Relaxed structures from a DFT study of a single Ru adatom at a B step (with a triangular microfacet), with Ti in every third site of its edge, of Ru(0001)

They can include metastable forms and reference structures, such as a clean host or a free molecule. Learned potentials proposed many of the starting structures, and made any amorphous part.

A clean slab (Ru107Ti, net moment 2.5 μB), relaxed in r2SCAN+rVV10 with the first 54 atoms held:
108
Lattice="8.0898 0 0 0 19.1606 0 0 0 24.7" pbc="T T F"
Ru 1.347 0.453 2
Ru 4.043 0.453 2
Ru 6.74 0.453 2
Ru 1.347 11.552 2.346
Ru 4.043 11.552 2.346
Ru 6.74 11.552 2.346
Ru 2.695 2.73 2.518
Ru 5.392 2.73 2.518
Ru 8.088 2.73 2.518
Ru 2.695 13.829 2.864
Ru 5.392 13.829 2.864
Ru 8.088 13.829 2.864
Ru 1.347 5.007 3.037
Ru 4.043 5.007 3.037
Ru 6.74 5.007 3.037
Ru 1.347 16.106 3.382
Ru 4.043 16.106 3.382
Ru 6.74 16.106 3.382
Ru 2.695 7.284 3.555
Ru 5.392 7.284 3.555
Ru 8.088 7.284 3.555
Ru 2.695 18.383 3.901
Ru 5.392 18.383 3.901
Ru 8.088 18.383 3.901
Ru 1.347 9.561 4.074
Ru 4.043 9.561 4.074
Ru 6.74 9.561 4.074
Ru 1.347 1.499 4.419
Ru 4.043 1.499 4.419
Ru 6.74 1.499 4.419
Ru 2.695 11.838 4.592
Ru 5.392 11.838 4.592
Ru 8.088 11.838 4.592
Ru 2.695 3.776 4.937
Ru 5.392 3.776 4.937
Ru 8.088 3.776 4.937
Ru 1.347 14.116 5.11
Ru 4.043 14.116 5.11
Ru 6.74 14.116 5.11
Ru 1.347 6.053 5.456
Ru 4.043 6.053 5.456
Ru 6.74 6.053 5.456
Ru 2.695 16.393 5.629
Ru 5.392 16.393 5.629
Ru 8.088 16.393 5.629
Ru 2.695 8.33 5.974
Ru 5.392 8.33 5.974
Ru 8.088 8.33 5.974
Ru 1.347 18.67 6.147
Ru 4.043 18.67 6.147
Ru 6.74 18.67 6.147
Ru 1.347 10.608 6.493
Ru 4.043 10.608 6.493
Ru 6.74 10.608 6.493
Ru 2.695 1.805 6.668
Ru 5.392 1.806 6.668
Ru 8.088 1.806 6.668
Ru 2.695 12.889 7.021
Ru 5.392 12.892 6.993
Ru 8.088 12.892 6.993
Ru 1.347 4.067 7.189
Ru 4.043 4.067 7.189
Ru 6.74 4.071 7.192
Ru 1.356 15.186 7.526
Ru 4.034 15.186 7.526
Ru 6.74 15.174 7.534
Ru 2.695 6.34 7.694
Ru 5.391 6.344 7.696
Ru 8.088 6.344 7.696
Ru 2.695 17.445 8.037
Ru 5.394 17.448 8.036
Ru 8.086 17.448 8.036
Ru 1.348 8.622 8.227
Ru 4.042 8.622 8.227
Ru 6.74 8.62 8.219
Ru 1.347 0.559 8.561
Ru 4.043 0.559 8.561
Ru 6.74 0.558 8.56
Ru 0.007 10.885 8.745
Ru 5.383 10.885 8.745
Ru 2.695 10.908 8.762
Ru 0 2.875 9.092
Ru 2.695 2.866 9.087
Ru 5.39 2.875 9.092
Ru 1.334 13.213 9.281
Ru 4.056 13.213 9.281
Ru 6.74 13.216 9.301
Ru 1.343 5.122 9.531
Ru 4.047 5.122 9.531
Ru 6.74 5.12 9.532
Ru 2.695 15.442 9.703
Ru 5.395 15.457 9.705
Ru 8.085 15.457 9.705
Ru 0.007 7.404 10.05
Ru 2.695 7.395 10.04
Ru 5.383 7.404 10.05
Ru 1.348 17.773 10.21
Ru 4.042 17.773 10.21
Ru 6.74 17.773 10.211
Ru 1.331 9.636 10.561
Ru 4.059 9.636 10.561
Ru 6.74 9.659 10.568
Ru 2.695 0.77 10.683
Ru 5.392 0.772 10.682
Ru 8.088 0.772 10.682
Ru 5.437 11.849 11.035
Ru 8.043 11.849 11.035
Ti 2.695 11.994 11.041

A clean slab (Ru107Ti), relaxed in PBEsol with the first 54 atoms held:
108
Lattice="8.0733 0 0 0 19.1215 0 0 0 24.6496" pbc="T T F"
Ru 1.344 0.452 1.996
Ru 4.035 0.452 1.996
Ru 6.726 0.452 1.996
Ru 1.344 11.528 2.341
Ru 4.035 11.528 2.341
Ru 6.726 11.528 2.341
Ru 2.69 2.725 2.513
Ru 5.381 2.725 2.513
Ru 8.072 2.725 2.513
Ru 2.69 13.8 2.858
Ru 5.381 13.8 2.858
Ru 8.072 13.8 2.858
Ru 1.344 4.997 3.03
Ru 4.035 4.997 3.03
Ru 6.726 4.997 3.03
Ru 1.344 16.073 3.375
Ru 4.035 16.073 3.375
Ru 6.726 16.073 3.375
Ru 2.69 7.269 3.548
Ru 5.381 7.269 3.548
Ru 8.072 7.269 3.548
Ru 2.69 18.345 3.893
Ru 5.381 18.345 3.893
Ru 8.072 18.345 3.893
Ru 1.344 9.542 4.065
Ru 4.035 9.542 4.065
Ru 6.726 9.542 4.065
Ru 1.344 1.496 4.41
Ru 4.035 1.496 4.41
Ru 6.726 1.496 4.41
Ru 2.69 11.814 4.582
Ru 5.381 11.814 4.582
Ru 8.072 11.814 4.582
Ru 2.69 3.769 4.927
Ru 5.381 3.769 4.927
Ru 8.072 3.769 4.927
Ru 1.344 14.087 5.1
Ru 4.035 14.087 5.1
Ru 6.726 14.087 5.1
Ru 1.344 6.041 5.445
Ru 4.035 6.041 5.445
Ru 6.726 6.041 5.445
Ru 2.69 16.359 5.617
Ru 5.381 16.359 5.617
Ru 8.072 16.359 5.617
Ru 2.69 8.313 5.962
Ru 5.381 8.313 5.962
Ru 8.072 8.313 5.962
Ru 1.344 18.632 6.134
Ru 4.035 18.632 6.134
Ru 6.726 18.632 6.134
Ru 1.344 10.586 6.479
Ru 4.035 10.586 6.479
Ru 6.726 10.586 6.479
Ru 2.69 1.801 6.655
Ru 5.381 1.801 6.656
Ru 8.071 1.801 6.656
Ru 2.69 12.861 7.008
Ru 5.381 12.864 6.979
Ru 8.072 12.864 6.979
Ru 1.344 4.058 7.177
Ru 4.035 4.058 7.177
Ru 6.726 4.063 7.179
Ru 6.726 15.141 7.521
Ru 1.352 15.152 7.513
Ru 4.027 15.152 7.513
Ru 2.69 6.326 7.68
Ru 5.38 6.33 7.681
Ru 8.072 6.33 7.681
Ru 2.69 17.407 8.021
Ru 5.383 17.409 8.021
Ru 8.069 17.409 8.021
Ru 1.346 8.604 8.212
Ru 4.033 8.604 8.212
Ru 6.726 8.601 8.202
Ru 1.344 0.558 8.543
Ru 4.035 0.558 8.543
Ru 6.726 0.558 8.541
Ru 0.007 10.862 8.726
Ru 2.69 10.884 8.745
Ru 5.372 10.862 8.726
Ru 0 2.865 9.078
Ru 2.69 2.858 9.074
Ru 5.379 2.865 9.078
Ru 1.332 13.181 9.263
Ru 4.047 13.181 9.263
Ru 6.726 13.186 9.28
Ru 1.34 5.114 9.515
Ru 4.039 5.114 9.515
Ru 6.726 5.113 9.516
Ru 2.69 15.41 9.688
Ru 5.384 15.426 9.69
Ru 8.069 15.426 9.69
Ru 0.006 7.387 10.031
Ru 2.69 7.377 10.023
Ru 5.373 7.387 10.031
Ru 1.345 17.731 10.189
Ru 4.034 17.731 10.189
Ru 6.726 17.731 10.19
Ru 1.329 9.62 10.542
Ru 4.051 9.62 10.542
Ru 6.726 9.635 10.547
Ru 2.69 0.762 10.66
Ru 5.381 0.764 10.658
Ru 8.072 0.764 10.658
Ru 5.426 11.82 11.013
Ru 8.027 11.82 11.013
Ti 2.69 11.957 11.03

A clean slab (Ru107Ti), relaxed in RPBE with the first 54 atoms held:
108
Lattice="8.2032 0 0 0 19.4292 0 0 0 25.0463" pbc="T T F"
Ru 1.366 0.46 2.028
Ru 4.1 0.46 2.028
Ru 6.835 0.46 2.028
Ru 1.366 11.714 2.379
Ru 4.1 11.714 2.379
Ru 6.835 11.714 2.379
Ru 2.733 2.769 2.554
Ru 5.467 2.769 2.554
Ru 8.202 2.769 2.554
Ru 2.733 14.023 2.904
Ru 5.467 14.023 2.904
Ru 8.202 14.023 2.904
Ru 1.366 5.077 3.079
Ru 4.1 5.077 3.079
Ru 6.835 5.077 3.079
Ru 1.366 16.331 3.43
Ru 4.1 16.331 3.43
Ru 6.835 16.331 3.43
Ru 2.733 7.386 3.605
Ru 5.467 7.386 3.605
Ru 8.202 7.386 3.605
Ru 2.733 18.64 3.955
Ru 5.467 18.64 3.955
Ru 8.202 18.64 3.955
Ru 1.366 9.695 4.131
Ru 4.1 9.695 4.131
Ru 6.835 9.695 4.131
Ru 1.366 1.52 4.481
Ru 4.1 1.52 4.481
Ru 6.835 1.52 4.481
Ru 2.733 12.005 4.656
Ru 5.467 12.005 4.656
Ru 8.202 12.005 4.656
Ru 2.733 3.829 5.007
Ru 5.467 3.829 5.007
Ru 8.202 3.829 5.007
Ru 1.366 14.313 5.182
Ru 4.1 14.313 5.182
Ru 6.835 14.313 5.182
Ru 1.366 6.138 5.532
Ru 4.1 6.138 5.532
Ru 6.835 6.138 5.532
Ru 2.733 16.622 5.707
Ru 5.467 16.622 5.707
Ru 8.202 16.622 5.707
Ru 2.733 8.447 6.058
Ru 5.467 8.447 6.058
Ru 8.202 8.447 6.058
Ru 1.366 18.931 6.233
Ru 4.1 18.931 6.233
Ru 6.835 18.931 6.233
Ru 1.366 10.756 6.584
Ru 4.1 10.756 6.584
Ru 6.835 10.756 6.584
Ru 2.733 1.829 6.76
Ru 5.468 1.83 6.76
Ru 8.201 1.83 6.76
Ru 2.733 13.068 7.117
Ru 5.468 13.071 7.088
Ru 8.201 13.071 7.088
Ru 1.366 4.124 7.29
Ru 4.1 4.124 7.29
Ru 6.835 4.129 7.292
Ru 1.375 15.397 7.631
Ru 4.091 15.397 7.631
Ru 6.835 15.386 7.64
Ru 2.733 6.429 7.801
Ru 5.467 6.433 7.803
Ru 8.202 6.433 7.803
Ru 2.733 17.688 8.149
Ru 5.47 17.691 8.148
Ru 8.199 17.691 8.148
Ru 1.367 8.743 8.344
Ru 4.098 8.743 8.344
Ru 6.835 8.74 8.335
Ru 1.366 0.568 8.683
Ru 4.1 0.568 8.683
Ru 6.835 0.568 8.682
Ru 0.007 11.036 8.869
Ru 5.459 11.036 8.869
Ru 2.733 11.059 8.886
Ru 0 2.913 9.212
Ru 2.733 2.905 9.208
Ru 5.465 2.913 9.212
Ru 1.353 13.395 9.408
Ru 4.113 13.395 9.408
Ru 6.835 13.399 9.428
Ru 1.361 5.196 9.66
Ru 4.104 5.196 9.66
Ru 6.835 5.195 9.661
Ru 2.733 15.657 9.835
Ru 5.47 15.673 9.837
Ru 8.199 15.673 9.837
Ru 0.007 7.507 10.188
Ru 2.733 7.498 10.179
Ru 5.459 7.507 10.188
Ru 1.367 18.019 10.349
Ru 4.099 18.019 10.349
Ru 6.835 18.019 10.35
Ru 1.35 9.774 10.709
Ru 4.115 9.774 10.709
Ru 6.835 9.794 10.715
Ru 2.733 0.77 10.834
Ru 5.467 0.772 10.833
Ru 8.202 0.772 10.833
Ru 5.512 12.013 11.19
Ru 8.157 12.013 11.19
Ti 2.733 12.155 11.191
